Relaxed structures: AlP0.1875Sb0.8125/InP0.5Sb0.5 on GaSb(001)

Each layer is strained to the substrate's lattice, and an alloy is one quasirandom cell.

A superlattice of the two layers (Al24In24P19Sb29), relaxed in r2SCAN:
96
Lattice="8.6394 0 0 0 8.6394 0 0 0 36.6923" pbc="T T T"
Al 0.003 4.317 0.572
Al 0.108 0.019 0.705
Al 4.323 4.117 0.725
Al 4.181 0.174 0.852
P 2.093 0.071 2.145
Sb 6.518 0.057 2.193
Sb 2.109 4.277 2.173
Sb 6.536 4.256 2.229
Al 2.141 6.652 3.467
Al 1.987 2.017 3.65
Al 6.483 6.51 3.669
Al 6.682 2.113 3.849
Sb 4.275 2.11 5.113
Sb 0.06 6.516 5.131
Sb 4.248 6.542 5.114
P 0.078 2.09 5.186
Al 0.047 4.162 6.488
Al 0.146 0.121 6.641
Al 4.288 4.319 6.586
Al 4.153 0.016 6.746
P 2.127 0.028 8.09
Sb 6.493 0.02 8.086
Sb 2.138 4.306 8.114
Sb 6.508 4.298 8.096
Al 2.154 2.005 9.505
Al 2.134 6.647 9.478
Al 6.475 2.127 9.683
Al 6.496 6.512 9.65
Sb 0.06 2.106 11.148
Sb 4.248 2.105 11.147
Sb 0.061 6.542 11.145
Sb 4.253 6.538 11.143
Al 0.046 4.325 12.616
Al 4.267 4.304 12.643
Al 0.163 0.003 12.788
Al 4.141 0.023 12.809
P 2.131 0.03 14.231
Sb 6.489 0.022 14.151
Sb 2.139 4.306 14.24
Sb 6.495 4.288 14.153
Al 2.152 6.644 15.59
Al 2.017 2.014 15.699
Al 6.472 6.498 15.655
Al 6.632 2.123 15.762
P 0.009 2.085 17.083
Sb 4.319 2.108 17.137
Sb 0.005 6.514 17.152
Sb 4.305 6.54 17.17
In 8.579 4.144 18.656
In 8.629 0.136 18.814
In 4.435 4.308 18.833
In 4.321 0.025 18.989
P 6.531 0.046 20.331
P 2.103 0.071 20.343
P 6.56 4.262 20.274
Sb 2.125 4.283 20.389
In 6.611 6.469 21.682
In 6.504 2.156 21.831
In 1.998 6.655 21.86
In 2.155 2.017 22.013
P 4.382 2.085 23.348
P 8.593 2.121 23.368
Sb 4.358 6.508 23.367
P 8.568 6.538 23.353
In 8.621 4.333 24.721
In 8.519 0.011 24.876
In 4.32 4.134 24.868
In 4.478 0.141 25.025
P 6.548 0.08 26.526
Sb 2.101 4.244 26.545
Sb 2.131 0.045 26.568
Sb 6.521 4.288 26.553
In 6.489 6.667 28.034
In 6.618 2.018 28.212
In 2.185 6.452 28.228
In 1.98 2.153 28.404
Sb 4.365 2.118 29.887
P 8.551 2.09 29.904
Sb 4.407 6.543 29.895
Sb 8.582 6.511 29.873
In 8.458 4.165 31.406
In 8.627 0.118 31.564
In 4.551 4.324 31.566
In 4.312 0.018 31.723
Sb 2.134 4.294 32.974
P 6.522 0.036 33.087
P 2.103 0.061 33.078
P 6.559 4.271 33.154
In 6.622 6.515 34.512
In 2.013 6.597 34.537
In 6.5 2.105 34.641
In 2.148 2.081 34.667
P 0.009 2.127 36.126
P 4.31 2.102 36.109
P 0.006 6.526 36.127
Sb 4.314 6.504 36.135
